Relaxed structures: amorphous Si63Sr25Al12 oxynitride with 27% N

A learned potential made each cell by melting and quenching, and DFT then relaxed it at 0 K.

A cell of the glass, with its volume free (Al5N17O44Si26Sr10), relaxed in r2SCAN+rVV10:
102
Lattice="11.3163 0 0 0 11.3163 0 0 0 11.3163" pbc="T T T"
Al 6.949 2.061 0.414
Si 4.925 5.826 0.625
Sr 9.215 4.483 0.919
O 1.704 1.264 1.207
O 8.542 2.13 1.157
O 4.703 4.33 1.205
O 7.292 8.303 1.306
O 5.565 1.853 1.444
Sr 6.024 10.361 1.378
N 10.436 0.186 1.522
O 4.645 6.942 1.732
Si 0.703 0.272 2.007
O 1.997 5.407 2.01
Si 9.077 0.931 2.163
Si 5.051 3.16 2.248
O 1.423 10.093 2.18
Si 8.007 7.47 2.468
O 7.872 11.235 2.512
N 7.759 5.848 2.592
Al 3.25 6.475 2.706
O 10.791 3.79 2.776
O 3.764 2.676 3.128
O 6.279 3.616 3.19
Al 0.827 4.886 3.18
O 11.217 6.343 3.337
O 2.655 7.975 3.348
N 9.12 8.302 3.339
O 0.806 0.886 3.547
Si 1.707 9.22 3.532
O 9.437 1.65 3.629
Si 7.213 4.828 3.835
O 3.941 5.326 3.818
Si 9.944 3.162 4.045
Si 10.472 7.579 4.004
O 0.254 8.839 4.222
O 8.517 3.941 4.356
O 2.464 10.347 4.549
Si 3.147 3.032 4.562
O 1.716 3.85 4.59
Sr 9.41 10.547 4.562
Si 1.651 0.436 4.811
O 2.799 1.534 5.222
Si 4.733 5.216 5.208
N 6.385 5.44 5.195
N 10.676 3.161 5.523
O 9.99 7.082 5.497
O 4.218 3.618 5.66
O 0.561 0.163 5.965
O 7.507 0.304 5.955
Sr 4.803 11.297 6.091
Si 0.676 3.892 6.192
O 3.875 6.157 6.214
N 0.975 5.637 6.289
Si 10.823 6.404 6.704
Sr 8.572 2.576 6.764
Sr 7.332 7.055 6.843
Si 2.43 6.322 6.973
O 2.152 7.875 7.149
N 6.138 9.629 7.204
N 9.016 9.633 7.159
Si 7.587 10.53 7.179
O 9.824 5.248 7.301
Si 0.719 0.164 7.589
N 1.117 3.294 7.694
O 2.309 0.587 7.866
N 10.801 7.529 7.929
O 10.792 1.171 8.04
Si 10.275 9.135 8.1
Sr 3.567 3.05 8.322
N 0.432 10.015 8.327
O 2.824 5.605 8.405
O 7.634 0.228 8.548
Si 5.183 9.008 8.514
Al 1.879 8.776 8.61
N 4.88 0.773 8.737
N 5.511 7.402 8.678
N 3.551 9.617 8.712
Si 0.032 2.609 8.775
O 9.829 3.366 8.934
Si 9.528 5.014 8.925
O 5.339 4.563 9.02
N 7.924 5.437 9.027
Si 3.399 11.272 9.027
Al 4.392 6.096 9.093
Si 6.255 0.106 9.462
Si 10.976 7.336 9.636
O 9.915 8.719 9.804
Si 6.7 4.725 9.885
O 5.988 9.814 9.86
O 1.197 7.751 9.961
N 10.48 5.803 10.139
N 0.408 2.109 10.319
Sr 7.529 7.802 10.287
Sr 9.955 0.211 10.386
O 2.627 0.298 10.407
O 2.919 2.937 10.656
O 7.152 3.382 10.652
Sr 1.704 5.051 10.85
O 3.85 6.079 10.765
O 6.888 0.547 10.9
Si 1.924 1.718 10.964
O 6.386 5.794 11.165

A cell of the glass, with its volume free (Al5N15O43Si24Sr10), relaxed in r2SCAN+rVV10:
97
Lattice="10.9637 0 0 0 10.9637 0 0 0 10.9637" pbc="T T T"
N 0.502 4.425 0.199
Sr 6.175 6.328 0.447
N 7.458 2.915 0.468
Si 0.082 6.119 0.495
N 2.502 9.186 0.61
Si 1.888 3.566 0.729
Si 3.087 7.599 0.655
Sr 8.617 9.95 1.049
Si 0.957 8.717 1.091
Sr 9.848 2.422 1.155
O 9.721 6.555 1.25
N 1.493 6.911 1.29
Sr 3.896 0.188 1.518
O 1.47 2.12 1.555
Si 6.439 2.365 1.591
O 4.857 2.868 1.573
O 6.429 0.673 1.66
O 4.258 7.452 1.809
N 2.72 4.481 1.94
O 9.97 0.419 2.487
O 6.949 5.246 2.495
O 0.147 9.051 2.479
Si 3.956 3.579 2.806
Si 1.837 5.762 2.772
Si 1.638 1.757 3.237
N 7.021 2.577 3.224
O 9.339 3.898 3.165
O 8.116 9 3.271
Al 6.67 0.787 3.431
O 3.236 2.143 3.401
Si 7.732 4.096 3.421
Si 4.007 7.636 3.434
Si 10.841 10.441 3.449
N 0.453 5.385 3.544
Sr 9.366 6.892 3.506
N 1.525 0.051 3.616
O 2.779 6.646 3.749
O 3.425 9.12 3.712
O 5.19 0.039 3.917
Al 5.869 5.583 4.012
Si 10.748 3.984 4.12
N 4.599 4.349 4.086
O 5.407 7.257 4.073
N 0.648 2.563 4.263
O 7.751 0.28 4.653
Si 8.422 9.76 4.652
Si 2.416 9.975 4.674
N 7.49 5.018 4.85
N 10.105 10.043 4.942
Si 4.967 10.84 5.519
O 10.129 4.085 5.642
O 1.524 8.972 5.564
O 3.313 10.889 5.694
Sr 3.839 2.914 5.966
O 5.382 9.356 6.089
Sr 7.7 2.158 6.182
N 8.094 9.008 6.178
O 5.546 1.157 6.28
Si 7.426 5.494 6.455
O 0.653 6.614 6.538
O 6.446 6.804 6.528
Si 6.601 8.427 6.679
Al 10.462 5.345 6.805
Al 9.691 9.777 6.797
Sr 0.394 2.051 6.877
Si 1.173 8.116 6.937
O 6.635 4.177 7.15
O 8.824 5.836 7.172
O 9.32 0.473 7.561
O 4.235 4.92 7.655
O 2.5 8.018 7.822
N 10.864 8.85 7.876
O 2.47 2.055 7.966
O 0.267 4.276 8.012
Si 5.437 4.146 8.306
O 6.301 8.578 8.308
O 4.882 2.673 8.725
Sr 2.384 5.788 8.676
O 7.817 2.235 8.763
Si 8.634 0.808 9.056
Sr 3.883 9.4 9.082
Si 3.421 2.066 9.276
Si 10.399 8.148 9.392
O 8.761 8.349 9.434
O 7.493 10.636 9.365
Al 10.558 4.737 9.525
Si 7.288 9.023 9.511
O 6.365 4.564 9.598
O 8.954 4.311 9.781
N 10.939 6.562 9.759
Si 7.621 3.462 9.916
O 3.702 0.683 10.032
O 9.636 0.878 10.273
O 3.782 6.977 10.326
O 2.783 3.182 10.375
O 10.834 8.947 10.83
O 6.613 8.67 10.907

A cell of the glass, with its volume free (Al4N16O42Si25Sr10), relaxed in r2SCAN+rVV10:
97
Lattice="10.9515 0 0 0 10.9515 0 0 0 10.9515" pbc="T T T"
O 9.503 2.353 0.078
O 4.658 3.193 0.058
Sr 4.566 0.652 0.22
N 3.817 9.043 0.515
Si 3.247 3.503 0.758
Si 5.187 8.056 0.857
N 2.391 2.129 1.122
N 6.685 8.728 1.088
O 1.039 9.402 1.104
Al 8.72 5.725 1.16
O 9.745 0.108 1.29
O 9.01 7.488 1.299
O 7.339 1.388 1.391
Si 8.926 1.559 1.399
N 2.261 6.823 1.448
Si 2.494 8.658 1.456
O 10.057 4.876 1.883
O 3.677 4.514 2.016
O 7.288 5.976 2.131
Sr 6.206 3.594 2.176
Si 7.534 7.709 2.164
Si 0.088 10.381 2.211
Si 3.509 6.083 2.398
N 4.847 7.132 2.406
Si 1.733 1.96 2.675
O 9.286 2.489 2.729
Sr 0.009 7.09 2.797
N 0.872 0.611 2.988
Si 10.229 3.809 3.077
O 2.627 8.879 3.082
O 0.842 3.36 3.186
O 10.371 9.321 3.197
N 7.622 8.339 3.704
O 2.953 2.155 3.769
O 4.624 10.721 3.81
O 3.586 5.935 4.064
O 5.975 2.368 4.225
Si 4.883 7.006 4.224
Si 3.528 9.571 4.244
Sr 7.399 0.02 4.348
O 9.795 4.683 4.352
Al 3.66 0.965 4.79
O 0.802 6.91 4.942
N 4.32 8.35 5.129
Sr 2.48 4.007 5.215
N 6.204 6.486 5.25
Si 7.434 7.779 5.229
O 2.588 10.51 5.187
Sr 0.303 9.656 5.397
Si 5.656 2.526 5.794
Al 9.444 5.555 5.806
O 5.295 4.123 6.178
N 8.771 7.281 6.183
O 6.712 9.006 6.163
O 9.211 10.79 6.151
N 4.222 1.797 6.305
N 7.964 4.675 6.496
Si 6.396 5.289 6.472
Si 1.295 6.699 6.454
N 7.08 1.955 6.631
Si 5.129 8.856 6.578
O 9.912 2.942 6.742
O 2.626 5.87 6.746
O 0.058 5.312 6.752
Si 8.298 3.139 7.058
O 1.1 8.071 7.241
O 4.479 10.168 7.17
O 1.601 3.241 7.533
Si 0.12 3.812 7.53
Si 9.363 10.713 7.738
Al 4.174 0.796 7.845
Si 8.835 7.697 7.824
O 4.947 7.909 7.922
O 5.968 5.652 8.071
O 9.47 9.123 8.205
Si 7.055 1.441 8.309
O 10.578 0.447 8.494
Sr 3.597 4.68 8.53
O 7.921 0.083 8.567
O 9.795 6.68 8.617
N 8.007 2.792 8.754
O 7.45 7.728 8.767
Sr 2.653 8.99 8.823
O 5.584 1.222 8.886
Si 5.963 7.074 8.9
O 3.023 0.544 9.12
N 10.5 4.029 9.121
O 2.576 6.721 9.593
Si 10.08 5.586 9.732
Sr 1.068 1.739 9.784
Si 9.034 3.442 9.904
O 5.391 7.005 10.41
N 8.642 5.006 10.48
Sr 8.594 9.428 10.647
O 0.228 6.235 10.747
O 2.278 4.498 10.787
Si 1.858 6.102 10.848

A cell of the glass, with its volume free (Al5N15O42Si24Sr9), relaxed in r2SCAN+rVV10:
95
Lattice="10.9322 0 0 0 10.9322 0 0 0 10.9322" pbc="T T T"
Si 1.88 10.367 0.114
O 5.736 4.568 0.241
O 7.648 6.388 0.246
O 4.553 6.711 0.224
N 0.318 10.844 0.225
Si 9.15 5.745 0.251
Si 10.672 1.47 0.508
O 3.026 0.514 0.562
N 2.952 4.447 0.698
O 2.48 9.038 0.913
N 9.08 1.333 1.121
Si 4.481 5.227 1.061
Sr 9.192 9.662 1.053
N 0.627 2.677 1.309
N 5.447 0.836 1.566
N 9.889 5.482 1.743
Si 2.062 3.448 1.813
Si 3.823 1.046 1.885
O 6.86 9.444 1.866
O 1.542 7.021 2.274
O 3.231 2.462 2.402
Al 10.548 3.865 2.362
O 4.765 5.552 2.622
Al 2.197 8.602 2.566
Si 6.394 10.835 2.57
Al 10.824 6.688 2.726
Si 9.018 1.543 2.767
Sr 6.988 6.944 2.793
O 9.685 8.118 2.845
O 1.292 4.314 3.035
O 3.364 0.037 3.105
O 7.589 0.828 3.261
O 9.276 3.055 3.252
O 1.058 9.658 3.272
O 10.077 0.556 3.564
O 3.646 8.452 3.63
O 5.697 10.252 4.02
Si 4.099 9.951 4.091
Sr 2.898 5.785 4.182
Si 0.269 10.592 4.27
Si 9.741 8.074 4.513
N 10.906 6.8 4.602
N 8.241 7.695 5.086
O 1.279 0.596 5.152
O 10.253 9.546 5.163
Sr 7.962 10.838 5.471
O 3.601 10.186 5.624
Si 10.851 5.687 5.849
N 9.24 5.116 6.12
O 9.133 2.021 6.195
O 6.547 6.202 6.216
Si 2.378 0.178 6.27
O 5.379 3.852 6.341
Si 8.159 6.572 6.343
N 1.361 5.406 6.521
O 4.006 6.056 6.56
O 6.289 1.244 6.768
Si 9.014 3.473 6.855
Si 5.433 5.342 7.03
O 3.059 1.379 7.077
O 1.529 10.062 7.16
Si 6.138 2.777 7.302
Sr 4.711 8.516 7.256
Si 2.57 5.977 7.527
N 6.951 9.688 7.48
O 7.552 3.504 7.644
N 8.48 7.224 7.923
O 10.181 3.633 7.967
N 2.529 7.56 8.129
Si 6.331 0.186 8.161
Si 1.607 8.901 8.302
Sr 9.731 0.2 8.548
Si 3.883 1.452 8.55
O 0.038 8.514 8.483
O 5.122 2.604 8.569
O 5.755 5.454 8.574
Si 7.466 8.547 8.613
O 3.016 5.032 8.755
N 4.737 10.919 8.751
O 7.429 0.876 9.13
Si 9.63 7.807 9.086
O 6.132 7.913 9.363
O 2.794 2.165 9.501
Si 10.396 3.659 9.541
O 2.191 9.776 9.549
N 8.682 9.066 9.676
O 10.41 2.072 9.892
Al 2.498 3.824 9.886
O 0.814 4.396 9.932
Al 6.049 6.181 10.163
O 9.101 4.324 10.326
O 10.147 6.774 10.276
Sr 1.933 6.694 10.69
Sr 6.971 2.474 10.841
Sr 4.934 9.465 10.928

A cell of the glass, with its volume free (Al5N17O44Si26Sr10), relaxed in r2SCAN+rVV10:
102
Lattice="11.3155 0 0 0 11.3155 0 0 0 11.3155" pbc="T T T"
O 4.801 6.098 0.01
O 1.517 2.512 0.217
Al 11.026 5.306 0.18
N 9.728 8.956 0.389
Sr 1.357 11.271 0.547
O 9.746 0.316 0.618
O 9.65 4.268 0.575
Al 3.205 2.657 0.815
Si 8.829 10.272 0.906
Al 10.987 7.82 1.048
Sr 7.283 5.974 1.067
N 3.617 0.967 1.212
O 0.829 6.103 1.226
O 3.58 8.148 1.196
O 1.064 8.855 1.193
O 6.631 8.104 1.829
O 2.925 3.888 2.011
Si 2.377 8.691 2.172
O 8.042 10.352 2.321
O 5.405 10.608 2.292
Si 3.845 0.06 2.602
Si 6.598 9.485 2.56
N 10.497 7.087 2.745
O 7.611 4.483 2.926
Si 0.756 6.369 2.858
N 2.643 10.181 2.867
O 0.958 2.336 3.195
Si 1.896 3.626 3.205
O 1.961 7.425 3.217
Sr 9.918 3.053 3.33
O 0.891 4.902 3.525
N 3.928 0.972 4.045
O 5.543 3.173 3.974
O 6.601 9.473 4.198
Si 6.829 4.202 4.293
Si 9.824 7.316 4.271
Sr 6.568 0.691 4.394
O 10.139 0.812 4.509
Si 4.146 2.517 4.516
O 2.908 3.622 4.519
O 9.191 8.778 4.528
Sr 1.291 0.428 4.698
O 7.872 3.034 5.056
N 8.831 6.27 5.189
O 11.182 6.791 5.212
N 6.235 5.434 5.297
Si 7.823 9.305 5.3
Si 9.621 0.207 5.928
N 10.282 4.046 6.039
Si 7.357 6.438 6.035
N 8.096 10.777 5.988
Sr 3.958 5.249 6.114
Si 10.174 5.692 6.106
O 4.306 2.556 6.175
O 7.102 8.087 6.187
Si 8.93 3.155 6.377
O 5.287 0.096 6.617
N 10.846 10.612 6.739
O 9.261 1.625 6.822
Sr 0.809 8.172 6.995
Si 4.22 1.169 7.068
O 2.674 0.534 7.182
O 7.809 3.589 7.541
O 3.337 7.311 7.462
O 7.492 6.107 7.65
O 10.254 6.404 7.564
Sr 5.139 9.023 7.723
Sr 7.136 1.273 8.082
O 1.308 6.051 8.252
Si 10.655 10.594 8.401
O 4.621 1.862 8.513
Si 7.658 4.83 8.639
Si 2.831 6.364 8.719
Si 2.069 0.691 8.754
N 3.876 4.977 8.819
N 1.906 2.401 8.932
O 6.549 10.448 8.884
Al 11.018 5.732 8.982
O 10.883 9.031 9.017
O 0.577 0.095 9.088
Al 3.556 3.143 9.119
N 9.224 11.104 9.258
O 9.203 4.643 9.355
O 8.387 8.481 9.411
Si 7.886 10.023 9.593
O 2.97 11.168 9.764
N 6.604 4.773 9.903
N 10.529 2.283 10.138
Si 0.794 2.853 10.131
O 0.485 4.496 10.116
O 2.752 7.143 10.146
Si 9.865 8.285 10.126
Si 4.985 4.899 10.204
O 4.931 8.593 10.218
Si 9.374 1.061 10.461
N 8.059 2.142 10.515
Si 9.205 3.386 10.523
N 10.558 6.804 10.522
O 4.218 3.462 10.802
Sr 5.071 10.986 10.941
Si 4.053 7.577 11.069
O 7.565 10.377 11.169

A cell of the glass, with its volume free (Al5N15O43Si24Sr10), relaxed in r2SCAN+rVV10:
97
Lattice="11.0484 0 0 0 11.0484 0 0 0 11.0484" pbc="T T T"
O 0.511 4.111 0.011
Si 4.744 6.996 0.072
Sr 10.644 1.776 0.197
O 3.843 0.552 0.404
Si 5.244 1.372 0.579
O 4.861 2.942 0.63
Si 3.849 4.209 0.619
N 4.917 5.518 0.857
O 5.427 8.207 0.94
O 2.158 9.386 0.925
O 0.174 6.459 1.382
Si 7.754 2.183 1.483
O 7.473 3.749 1.607
Al 0.832 4.882 1.568
N 2.594 4.21 1.729
O 6.355 1.241 1.799
O 0.774 0.596 1.919
O 7.262 6.534 1.939
Al 6.366 5 2.003
Si 1.668 10.355 2.138
Si 6.44 7.908 2.197
O 8.964 1.624 2.347
O 7.419 9.122 2.535
Sr 2.871 7.263 2.628
Sr 9.532 7.49 2.783
O 3.085 10.752 2.909
O 0.858 9.198 3.063
Si 2.35 3.835 3.363
N 0.674 4.312 3.393
O 5.289 7.627 3.394
O 5.61 4.442 3.499
Sr 10.777 1.756 3.823
N 2.756 2.386 4.118
O 3.146 5.039 4.202
O 0.79 7.029 4.24
Sr 6.245 10.747 4.222
Si 2.861 0.583 4.267
O 9.735 5.686 4.542
Si 0.288 5.488 4.581
O 7.262 6.513 4.582
Si 1.2 8.65 4.613
Si 4.66 4.727 4.731
O 2.771 8.547 4.828
N 1.403 0.153 4.93
Si 5.881 7.262 4.911
N 4.197 0.694 5.337
O 5.014 6.046 5.618
Si 3.579 2.235 5.691
Al 8.487 6.047 5.7
N 5.921 8.636 5.829
O 4.561 3.557 5.9
N 0.142 9.141 5.868
O 0.824 5.058 6.049
Si 0.386 10.866 6.154
N 10.074 0.844 6.257
O 7.78 10.375 6.447
N 8.65 7.754 6.453
O 8.376 4.542 6.639
Si 7.317 8.8 6.724
O 2.404 2.337 6.869
Si 10.152 8.323 6.985
Sr 3.554 9.137 7.077
Si 9.022 0.029 7.293
Sr 10.666 3.266 7.352
Al 1.363 6.127 7.404
O 2.94 6.75 7.489
O 10.924 7.062 7.643
O 1.065 0.023 7.79
Sr 4.544 5.148 8.063
N 9.858 9.677 8.054
Si 2.185 1.367 8.224
Si 7.935 4.502 8.22
O 7.15 5.957 8.328
O 6.927 8.703 8.35
N 3.592 0.615 8.516
O 8.339 0.912 8.467
O 6.811 3.372 8.605
O 1.107 4.948 8.7
O 9.261 4.359 9.09
Si 0.21 10.022 9.063
Si 7.025 7.312 9.232
N 1.236 2.288 9.259
Al 7.187 1.845 9.417
N 1.3 8.824 9.4
O 5.454 7.035 9.663
Si 1.544 3.835 9.797
Si 4.283 0.062 9.881
O 3.958 9.482 9.929
N 5.895 0.714 10.142
Sr 10.406 6.358 10.071
O 3.129 4.231 10.16
O 8.168 7.563 10.307
O 10.537 10.746 10.291
Sr 8.145 10.096 10.409
Si 2.538 8.806 10.487
O 8.119 1.882 10.945
O 3.139 7.302 10.946
